Relaxed structures: Fm-3m NaH(100) on Fm-3m CaO(100)

1 cell of NaH(100) on 1 of CaO(100), with [01-1] along [011]; the film is strained by +0.7% and +0.7% in the plane and −0.1% along its normal. The learned potential PET-MAD placed the film on the substrate, for up to three pairs of terminations. DFT then relaxed up to 6 Å on each side of the interface, with the rest of the substrate held and the rest of the film rigid, and the same atoms of each slab alone.

The interface (8 Ca, 8 H, 8 Na and 8 O atoms), relaxed in r2SCAN+rVV10:
32
Lattice="3.3892 0 0 0 3.3892 0 0 0 50.4" pbc="T T F"
Ca 1.695 1.692 7.363
O 3.389 3.386 7.394
O 1.694 1.694 9.739
Ca 0.001 3.388 9.729
O 0 0 12.12
Ca 1.695 1.695 12.12
Ca 0 0 14.517
O 1.695 1.695 14.517
O 0 0 16.913
Ca 1.695 1.695 16.913
Ca 0 0 19.31
O 1.695 1.695 19.31
O 0 0.001 21.696
Ca 1.695 1.696 21.691
Ca 0 0.002 24.055
O 1.694 1.696 24.058
Na 1.694 1.698 26.44
H 0 0.003 26.476
Na 0 0.003 28.819
H 1.694 1.697 28.824
H 3.386 0.004 31.194
Na 1.692 1.699 31.194
Na 3.386 0.004 33.573
H 1.692 1.699 33.573
H 3.386 0.004 35.951
Na 1.692 1.699 35.951
Na 3.386 0.004 38.33
H 1.692 1.699 38.33
H 0 0.011 40.694
Na 1.702 1.706 40.7
Na 0 0.005 43.065
H 1.69 1.703 43.087

The strained slab of Fm-3m NaH(100) alone (8 H and 8 Na atoms), relaxed in r2SCAN+rVV10:
16
Lattice="3.3892 0 0 0 3.3892 0 0 0 30.24" pbc="T T F"
H 3.388 0.01 6.808
Na 1.691 1.706 6.829
Na 3.382 0.001 9.191
H 1.691 1.702 9.194
H 3.383 0.004 11.539
Na 1.688 1.698 11.539
Na 3.383 0.004 13.918
H 1.688 1.698 13.918
H 3.383 0.004 16.296
Na 1.688 1.698 16.296
Na 3.383 0.004 18.674
H 1.688 1.698 18.674
H 3.385 0.011 21.039
Na 1.698 1.705 21.045
Na 3.385 0.004 23.41
H 1.686 1.703 23.432
